Relaxed structures from a DFT study of these cases:
- an In vacancy with added 3 H near the interface of amorphous Al2O3 on bixbyite In2O3(001)
- an In vacancy near the interface of amorphous Al2O3 on bixbyite In2O3(001)

They can include metastable forms and reference structures, such as a clean host or a free molecule. Learned potentials proposed many of the starting structures, and made any amorphous part.

A periodic cell (Al44H3In47O138, charge +1, net moment 1 μB), relaxed in HSE06:
232
Lattice="10.1571 0 0 0 10.1571 0 0 0 26.5713" pbc="T T T"
O 9.59 3.232 -0.002
O 6.449 3.997 0.175
O 1.953 4.508 0.268
O 3.873 9.495 0.362
In 2.686 7.787 0.951
In 7.874 2.694 1.118
In 0.087 4.963 1.077
In 7.613 7.764 1.142
In 0.216 9.842 1.072
In 5.296 0.581 1.244
In 2.714 2.798 1.237
In 5.358 5.439 1.27
O 9.316 1.244 2.1
O 6.318 9.101 2.132
O 4.193 4.054 2.249
O 1.194 6.434 2.152
O 4.01 6.801 2.333
O 1.715 9.174 2.419
O 8.749 4.137 2.486
O 6.803 6.35 2.529
O 9.076 8.665 2.482
O 3.667 1.351 2.552
O 6.499 1.735 2.632
O 1.381 3.633 2.688
In 7.826 0.128 3.318
In 2.652 5.25 3.314
In 0.483 7.764 3.649
In 9.982 2.68 3.672
In 5.529 7.771 3.658
In 4.914 2.685 3.759
In 2.666 0.168 3.982
In 7.807 5.231 4.054
O 4.016 8.739 4.747
O 1.351 1.715 4.844
O 6.448 3.688 4.816
O 9.12 6.808 4.833
O 8.749 1.282 4.856
O 3.656 4.144 4.925
O 1.735 6.36 4.891
O 6.798 9.193 4.858
O 6.338 6.443 5.233
O 1.261 9.122 5.205
O 4.094 1.345 5.284
O 9.217 4.042 5.272
In 0.155 0.507 6.201
In 2.683 2.711 6.232
In 7.777 2.697 6.207
In 5.236 4.903 6.217
In 0.167 5.591 6.233
In 2.689 7.796 6.19
In 7.756 7.774 6.209
In 5.234 9.972 6.189
O 6.339 1.365 7.168
O 4.132 6.462 7.174
O 9.186 9.125 7.154
O 1.273 4.068 7.269
O 6.799 4.125 7.545
O 3.659 9.208 7.537
O 1.701 1.303 7.601
O 9.107 1.712 7.614
O 8.761 6.378 7.623
O 1.361 6.841 7.641
O 6.421 8.754 7.62
O 4.026 3.679 7.677
In 7.753 0.167 8.371
In 2.732 5.29 8.367
In 5.581 2.708 8.745
In 4.896 7.797 8.743
In 9.978 7.849 8.717
In 0.441 2.702 8.767
In 2.688 0.166 9.079
In 7.815 5.19 9.094
O 9.08 3.649 9.829
O 6.484 6.807 9.834
O 6.776 1.26 9.915
O 4.029 1.721 9.906
O 3.662 6.389 9.937
O 1.336 8.794 9.88
O 8.733 9.243 9.922
O 1.816 4.119 10.003
O 6.365 4.051 10.302
O 4.096 9.149 10.305
O 1.258 1.403 10.368
O 9.294 6.546 10.408
H 1.235 4.683 10.527
H 10.016 6.382 11.049
In 7.805 2.664 11.199
In 5.208 0.528 11.302
In 2.738 2.625 11.336
In 5.271 5.604 11.262
In 2.678 7.822 11.282
In 7.706 7.847 11.279
In 0.129 10.017 11.306
O 4.085 4.064 12.145
H 9.263 4.601 12.06
O 6.281 9.151 12.237
O 1.239 6.422 12.304
O 9.166 1.388 12.393
O 6.423 1.834 12.606
O 6.827 6.367 12.6
O 4.07 6.902 12.648
O 9.094 8.794 12.63
O 1.684 9.206 12.647
O 8.711 4.093 12.666
O 3.618 1.313 12.843
O 1.426 3.505 12.953
In 7.655 0.139 13.438
In 2.755 5.371 13.364
In 4.918 2.741 13.849
In 0.399 7.727 13.763
In 5.52 7.756 13.938
In 9.886 2.634 14.028
In 7.835 5.357 14.202
In 2.559 0.041 14.289
O 3.728 4.199 14.766
O 8.912 7.007 14.857
O 6.988 8.956 14.882
O 4.166 9.041 14.979
O 1.045 1.37 15.088
O 6.696 3.571 15.087
O 8.65 1.142 15.208
O 5.777 1.234 15.185
O 6.057 6.12 15.243
O 2.14 6.277 15.24
O 9.312 4.18 15.311
O 1.097 8.873 15.425
Al 7.206 1.995 15.806
Al 8.011 8.084 15.963
Al 0.015 0.129 16.121
Al 4.768 0.125 16.091
O 3.322 1.137 16.241
Al 6.018 4.734 16.284
Al 3.02 4.899 16.268
O 1.561 3.84 16.401
Al 1.915 2.074 16.745
Al 0.027 4.754 16.725
Al 1.654 7.269 16.674
O 9.14 9.059 16.937
O 4.6 4.073 17.091
O 0.087 6.484 17.181
O 7.456 4.864 17.397
O 7.065 7.586 17.351
O 0.641 1.055 17.542
O 7.27 2.059 17.56
O 2.822 6.088 17.628
O 5.574 9.886 17.578
O 1.454 8.478 18.02
O 9.747 3.916 18.311
Al 7.985 3.453 18.431
Al 7.596 6.313 18.409
Al 9.862 8.133 18.383
O 2.444 2.775 18.456
Al 4.163 3.199 18.562
Al 5.851 8.282 18.58
Al 6.49 0.806 18.73
O 4.133 7.974 18.952
Al 0.758 0.699 19.291
Al 2.6 8.704 19.347
O 4.992 1.803 19.372
Al 1.09 3.586 19.352
Al 3.332 6.202 19.392
O 6.213 6.592 19.398
O 8.905 6.948 19.453
O 4.286 4.564 19.648
O 6.812 9.401 19.597
O 9.738 9.534 19.613
O 6.922 3.91 19.725
O 2.457 0.255 19.762
O 7.705 1.447 20.032
O 0.298 2.193 20.168
O 1.878 4.885 20.233
O 2.108 7.323 20.301
Al 5.941 5.322 20.603
Al 8.232 9.836 20.662
Al 3.932 1.016 20.782
Al 6.492 2.574 20.927
O 4.286 6.263 21.209
Al 8.571 6.786 21.265
Al 3.696 4.245 21.417
O 3.101 2.483 21.505
Al 9.273 2.271 21.575
Al 1.672 6.166 21.643
O 5.537 1.235 21.736
O 7.311 5.681 21.735
O 5.451 3.952 21.789
O 7.9 8.376 21.799
O 3.744 9.503 21.779
O 9.18 0.54 22.015
O 10.061 6.121 22.002
O 7.765 2.953 22.107
Al 3.995 7.721 22.197
O 0.155 3.396 22.501
O 2.493 4.679 22.674
Al 1.833 2.866 22.816
O 1.502 0.982 22.949
O 2.41 7.355 22.866
Al 6.95 4.247 23.091
Al 2.945 0.005 23.21
Al 6.947 8.311 23.344
Al 0.015 0.09 23.406
Al 9.978 4.962 23.404
Al 5.736 1.203 23.483
O 5.231 7.739 23.485
O 0.128 8.588 23.965
O 6.907 10.037 23.983
O 4.117 0.933 24.129
O 6.171 2.743 24.172
O 8.448 4.698 24.165
O 6.14 5.398 24.183
O 7.962 7.412 24.443
Al 1.773 7.714 24.545
O 1.654 3.168 24.596
O 0.876 5.885 24.562
O 2.511 9.361 24.664
O 9.5 1.068 24.784
Al 4.842 6.362 24.9
Al 2.332 4.876 25.16
Al 7.511 5.837 25.245
O 4.112 4.598 25.297
Al 7.936 0.362 25.378
Al 9.467 7.799 25.403
O 3.15 6.826 25.467
Al 0.475 2.267 25.579
Al 5.271 3.283 25.582
Al 3.234 0.488 25.756
O 6.038 6.729 26.299
O 0.893 8.091 26.339
O 8.628 9.166 26.323
O 4.222 2.019 26.44
O 1.597 1.187 26.536
O 6.956 1.17 26.53
O 8.804 6.36 26.543

A periodic cell (Al44H3In47O138, charge +2), relaxed in HSE06:
232
Lattice="10.1571 0 0 0 10.1571 0 0 0 26.5713" pbc="T T T"
O 8.791 6.34 0.021
O 6.727 4.145 0.053
O 2.181 4.504 0.089
O 3.911 9.355 0.322
In 0.277 4.916 1.019
In 2.627 7.751 1.02
In 0.238 9.82 1.084
In 8.007 2.72 1.196
In 2.798 2.792 1.175
In 5.253 0.506 1.323
In 5.371 5.433 1.254
In 7.707 7.755 1.253
O 9.348 1.241 2.074
O 1.247 6.418 2.129
O 6.356 9.091 2.136
O 4.296 3.997 2.19
O 4.032 6.767 2.322
O 1.739 9.16 2.422
O 3.684 1.329 2.547
O 8.857 4.164 2.491
O 6.817 6.323 2.513
O 9.136 8.682 2.512
O 6.542 1.729 2.571
O 1.445 3.646 2.581
In 2.717 5.234 3.342
In 7.867 0.148 3.368
In 10.061 2.717 3.704
In 0.531 7.752 3.698
In 5.561 7.757 3.701
In 4.968 2.673 3.779
In 2.698 0.169 4.019
In 7.858 5.228 4.073
O 4.042 8.735 4.739
O 8.807 1.314 4.84
O 1.406 1.74 4.828
O 6.505 3.683 4.799
O 9.15 6.813 4.825
O 3.713 4.134 4.889
O 1.776 6.364 4.874
O 6.827 9.193 4.85
O 6.383 6.439 5.221
O 1.3 9.136 5.207
O 4.138 1.344 5.268
O 9.272 4.053 5.27
In 0.2 0.522 6.232
In 7.82 2.716 6.247
In 5.284 4.909 6.245
In 2.729 7.804 6.227
In 7.794 7.78 6.242
In 5.267 9.983 6.228
In 2.733 2.716 6.262
In 0.201 5.6 6.272
O 9.221 9.136 7.145
O 6.373 1.385 7.164
O 4.169 6.47 7.17
O 1.326 4.075 7.255
O 6.837 4.147 7.543
O 3.691 9.23 7.541
O 1.749 1.309 7.588
O 9.157 1.721 7.606
O 8.793 6.388 7.615
O 1.393 6.85 7.635
O 6.45 8.764 7.616
O 4.074 3.69 7.659
In 7.784 0.189 8.394
In 2.772 5.298 8.399
In 10.013 7.868 8.742
In 0.489 2.721 8.793
In 5.599 2.727 8.797
In 4.926 7.815 8.781
In 2.724 0.2 9.121
In 7.842 5.219 9.125
O 9.096 3.655 9.791
O 6.515 6.829 9.834
O 6.803 1.288 9.909
O 3.702 6.403 9.944
O 1.373 8.809 9.877
O 8.762 9.256 9.915
O 4.028 1.77 9.955
O 1.852 4.13 9.988
O 6.394 4.08 10.307
O 4.121 9.167 10.313
O 1.278 1.409 10.35
O 9.319 6.565 10.393
H 1.288 4.67 10.556
H 10.036 6.396 11.044
In 7.862 2.698 11.214
In 5.221 0.563 11.327
In 5.296 5.62 11.308
In 2.696 7.834 11.315
In 7.727 7.864 11.296
In 0.151 10.039 11.312
In 2.681 2.648 11.458
H 9.406 4.596 12.146
O 4.156 4.063 12.199
O 6.305 9.177 12.227
O 1.248 6.492 12.289
O 9.226 1.421 12.383
O 6.481 1.852 12.589
O 6.855 6.388 12.601
O 9.112 8.819 12.63
O 8.745 4.129 12.672
O 4.056 6.891 12.678
O 1.7 9.259 12.651
O 3.69 1.308 12.872
O 1.53 3.564 12.957
In 7.702 0.184 13.43
In 2.7 5.3 13.38
In 4.972 2.8 13.799
In 0.417 7.751 13.761
In 5.514 7.798 13.916
In 10.074 2.738 13.952
In 7.895 5.377 14.219
In 2.558 0.087 14.29
O 4.081 4.504 14.876
O 8.945 7.034 14.883
O 6.973 9.016 14.857
O 6.727 3.63 15.008
O 4.167 9.111 14.994
O 1.066 1.381 15.133
O 8.681 1.163 15.2
O 5.801 1.336 15.178
O 9.359 4.172 15.348
O 2.066 6.258 15.251
O 6.189 6.268 15.266
O 1.106 8.883 15.444
Al 7.267 2.074 15.768
Al 7.942 8.082 15.923
Al 4.776 0.235 16.05
Al 10.123 0.161 16.109
Al 5.807 4.758 16.066
O 3.346 1.228 16.316
Al 3.057 4.988 16.299
O 1.637 3.884 16.438
Al 1.652 7.352 16.64
Al 0.075 4.784 16.737
Al 1.889 2.092 16.773
O 9.091 9.051 16.91
O 4.577 4.097 17.176
O 7.343 4.89 17.31
O 0.136 6.503 17.252
O 6.983 7.673 17.359
O 7.304 2.107 17.543
O 5.601 10.011 17.529
O 0.586 1.078 17.557
O 2.993 6.262 17.592
O 1.373 8.537 18.013
O 9.73 3.962 18.341
Al 7.343 6.298 18.335
Al 9.775 8.083 18.322
Al 7.935 3.563 18.355
O 2.368 2.782 18.541
Al 5.809 8.462 18.469
Al 4.088 3.214 18.586
Al 6.518 0.874 18.689
O 4.136 8.223 18.97
O 5.859 6.486 19.243
Al 0.678 0.673 19.282
Al 3.764 6.407 19.275
Al 2.514 8.722 19.307
O 4.981 1.848 19.406
Al 1.013 3.554 19.439
O 8.663 6.905 19.414
O 6.773 9.43 19.578
O 9.676 9.477 19.629
O 6.865 3.947 19.701
O 4.131 4.567 19.713
O 2.374 0.248 19.799
O 7.674 1.442 20.043
O 0.22 2.147 20.212
O 2.164 7.224 20.162
O 1.717 4.673 20.618
Al 5.814 5.26 20.596
Al 8.175 9.834 20.643
Al 3.865 0.993 20.758
Al 6.412 2.544 20.852
O 4.311 6.299 21.225
Al 8.39 6.76 21.208
O 3.023 2.404 21.548
Al 3.525 4.209 21.455
Al 1.467 6.251 21.459
Al 9.198 2.253 21.581
O 5.491 1.173 21.709
O 5.348 3.886 21.777
O 7.096 5.724 21.797
O 7.829 8.364 21.794
O 3.676 9.463 21.792
O 7.701 3.001 22.026
O 9.883 6.111 21.95
O 9.074 0.526 22.051
Al 3.889 7.702 22.164
O 0.069 3.351 22.625
O 2.258 7.282 22.76
Al 1.783 2.789 22.869
O 1.422 0.901 22.985
Al 6.759 4.135 23.035
O 2.663 4.494 23.011
Al 2.885 10.128 23.204
Al 6.954 8.288 23.345
Al 10.083 0.044 23.405
Al 5.687 1.113 23.429
Al 9.751 4.949 23.37
O 5.203 7.763 23.472
O 0.016 8.536 23.974
O 6.869 9.986 24.02
O 4.092 0.846 24.147
O 6.242 2.627 24.103
O 8.143 4.726 24.131
O 5.461 5.119 24.308
O 0.732 5.785 24.504
O 7.816 7.289 24.5
Al 1.664 7.608 24.484
O 1.698 2.989 24.648
O 2.521 9.213 24.623
O 9.467 1.021 24.82
Al 2.338 4.777 24.861
Al 4.819 6.738 24.887
O 4.57 4.334 25.177
O 3.112 6.605 25.244
Al 7.885 0.388 25.388
Al 9.364 7.758 25.414
Al 7.446 5.682 25.494
Al 0.5 2.16 25.592
Al 3.235 0.361 25.741
Al 5.686 2.88 25.742
O 5.978 6.716 26.261
O 0.866 8.007 26.307
O 8.549 9.172 26.343
O 6.884 1.415 26.402
O 1.629 1.071 26.539
O 4.306 1.91 26.473
O 9.681 3.228 26.55

A periodic cell (Al44H3In47O138), relaxed in r2SCAN:
232
Lattice="10.1571 0 0 0 10.1571 0 0 0 26.5713" pbc="T T T"
O 6.501 4.041 0.114
O 1.97 4.516 0.263
O 3.894 9.48 0.339
In 2.691 7.775 0.942
In 7.889 2.702 1.111
In 0.096 4.966 1.079
In 7.615 7.763 1.142
In 0.225 9.837 1.061
In 5.305 0.578 1.243
In 2.719 2.79 1.234
In 5.364 5.444 1.256
O 9.329 1.247 2.09
O 1.215 6.442 2.13
O 6.324 9.104 2.136
O 4.22 4.036 2.215
O 4.023 6.8 2.33
O 1.738 9.173 2.401
O 3.682 1.342 2.54
O 8.754 4.139 2.477
O 6.81 6.344 2.526
O 9.091 8.664 2.466
O 6.526 1.747 2.619
O 1.385 3.641 2.678
In 7.844 0.128 3.327
In 2.677 5.25 3.309
In 0.501 7.763 3.646
In 9.995 2.675 3.684
In 5.54 7.761 3.675
In 4.946 2.685 3.756
In 2.69 0.146 3.984
In 7.81 5.226 4.064
O 1.372 1.689 4.813
O 6.47 3.675 4.839
O 9.128 6.812 4.806
O 4.024 8.719 4.763
O 8.764 1.268 4.877
O 3.693 4.146 4.885
O 1.752 6.361 4.871
O 6.816 9.19 4.858
O 6.345 6.44 5.244
O 1.272 9.101 5.202
O 4.136 1.328 5.261
O 9.223 4.034 5.255
In 0.177 0.477 6.217
In 2.724 2.702 6.189
In 7.81 2.702 6.248
In 5.251 4.896 6.248
In 0.183 5.588 6.219
In 2.687 7.767 6.224
In 7.786 7.782 6.219
In 5.255 9.963 6.214
O 1.305 4.035 7.127
O 6.375 1.356 7.189
O 4.114 6.425 7.205
O 9.217 9.109 7.2
O 1.775 1.241 7.539
O 3.668 9.194 7.545
O 4.068 3.646 7.64
O 6.841 4.131 7.59
O 8.753 6.357 7.568
O 6.435 8.742 7.632
O 9.159 1.732 7.658
O 1.352 6.806 7.655
In 7.788 0.155 8.407
In 2.695 5.217 8.444
In 0.612 2.666 8.703
In 4.874 7.784 8.75
In 5.585 2.703 8.778
In 9.963 7.737 8.819
In 2.702 0.155 9.107
In 7.774 5.308 9.125
O 9.176 3.665 9.833
O 6.82 1.285 9.942
O 4.033 1.73 9.932
O 1.774 4.012 9.87
O 6.405 6.836 9.868
O 1.345 8.743 9.902
O 3.646 6.383 9.973
O 8.736 9.219 9.96
O 1.255 1.316 10.341
O 6.424 4.067 10.321
H 9.838 4.214 10.297
O 4.113 9.153 10.316
O 9.192 6.421 10.421
In 5.181 0.547 11.344
In 2.621 2.716 11.322
In 7.781 2.674 11.27
In 5.239 5.601 11.294
In 2.711 7.847 11.292
In 7.737 7.793 11.307
In 0.123 10 11.32
H 0.444 6.259 11.584
H 9.087 4.822 12.047
O 4.144 4.026 12.152
O 6.273 9.14 12.245
O 1.131 6.489 12.266
O 9.179 1.424 12.389
O 6.423 1.83 12.65
O 8.646 4.178 12.625
O 6.762 6.382 12.645
O 3.95 6.853 12.71
O 9.089 8.81 12.68
O 1.678 9.179 12.686
O 3.628 1.293 12.838
O 1.46 3.553 12.887
In 2.654 5.218 13.334
In 7.653 0.147 13.453
In 4.886 2.755 13.846
In 0.384 7.768 13.845
In 10.045 2.744 13.921
In 5.468 7.755 13.938
In 7.807 5.363 14.23
In 2.558 0.087 14.285
O 3.858 4.337 14.8
O 8.881 7.026 14.889
O 6.932 8.985 14.906
O 4.131 9.042 15.015
O 1.047 1.394 15.108
O 6.693 3.597 15.085
O 8.662 1.145 15.208
O 5.775 1.262 15.202
O 2.017 6.295 15.179
O 9.327 4.196 15.29
O 6.064 6.185 15.3
O 1.097 8.912 15.478
Al 7.228 2.019 15.783
Al 7.964 8.114 15.971
Al 4.77 0.141 16.093
Al 10.12 0.189 16.113
O 3.336 1.173 16.274
Al 5.965 4.747 16.261
Al 3.024 4.937 16.251
O 1.582 3.867 16.39
Al 1.639 7.33 16.641
Al 1.902 2.088 16.737
Al 0.04 4.789 16.695
O 9.115 9.084 16.94
O 4.586 4.079 17.122
O 0.089 6.514 17.194
O 7.429 4.881 17.38
O 7.054 7.617 17.378
O 0.613 1.087 17.549
O 7.278 2.067 17.55
O 2.835 6.146 17.582
O 5.565 9.896 17.588
O 1.444 8.505 18.03
O 9.741 3.938 18.285
Al 7.976 3.48 18.4
Al 7.579 6.319 18.402
Al 9.85 8.139 18.371
O 2.422 2.782 18.464
Al 4.142 3.194 18.564
Al 5.839 8.295 18.587
Al 6.499 0.814 18.717
O 4.124 7.987 18.967
Al 0.744 0.71 19.285
Al 1.065 3.6 19.338
Al 2.589 8.722 19.35
O 4.996 1.814 19.378
Al 3.322 6.215 19.369
O 6.199 6.596 19.403
O 8.892 6.949 19.453
O 6.795 9.409 19.614
O 9.728 9.538 19.62
O 6.921 3.917 19.717
O 4.262 4.569 19.652
O 2.449 0.274 19.768
O 7.707 1.448 20.032
O 0.288 2.205 20.168
O 1.845 4.905 20.215
O 2.101 7.333 20.3
Al 5.936 5.324 20.599
Al 8.222 9.839 20.665
Al 3.934 1.017 20.774
Al 6.49 2.572 20.912
O 4.288 6.261 21.22
Al 8.564 6.787 21.258
Al 3.701 4.253 21.423
O 3.105 2.487 21.506
Al 9.265 2.275 21.567
Al 1.655 6.172 21.631
O 5.541 1.23 21.733
O 7.306 5.681 21.737
O 5.45 3.949 21.785
O 7.897 8.375 21.802
O 3.744 9.501 21.77
O 9.167 0.545 22.018
O 10.049 6.122 22.006
O 7.76 2.957 22.099
Al 3.991 7.722 22.193
O 0.15 3.392 22.509
O 2.484 4.686 22.667
Al 1.832 2.864 22.807
O 1.498 0.977 22.935
O 2.4 7.358 22.86
Al 6.944 4.245 23.083
Al 2.941 0.002 23.2
Al 6.948 8.297 23.348
Al 0.011 0.084 23.395
Al 9.962 4.96 23.405
Al 5.742 1.194 23.477
O 5.222 7.747 23.49
O 0.116 8.58 23.951
O 6.911 10.028 23.981
O 4.119 0.928 24.118
O 6.175 2.739 24.161
O 8.438 4.675 24.17
O 6.131 5.4 24.168
O 7.956 7.379 24.44
Al 1.763 7.714 24.539
O 1.676 3.157 24.591
O 0.864 5.878 24.563
O 2.504 9.361 24.657
O 9.507 1.065 24.779
Al 4.84 6.37 24.887
Al 2.336 4.877 25.152
O 4.117 4.595 25.293
Al 7.496 5.796 25.268
Al 7.94 0.361 25.373
O 3.144 6.821 25.448
Al 9.457 7.779 25.393
Al 0.488 2.26 25.569
Al 5.283 3.285 25.571
Al 3.247 0.483 25.746
O 6.03 6.745 26.288
O 0.888 8.081 26.322
O 8.623 9.156 26.307
O 4.24 2.018 26.428
O 1.612 1.18 26.524
O 6.96 1.184 26.516
O 8.802 6.346 26.545
O 9.607 3.234 26.552
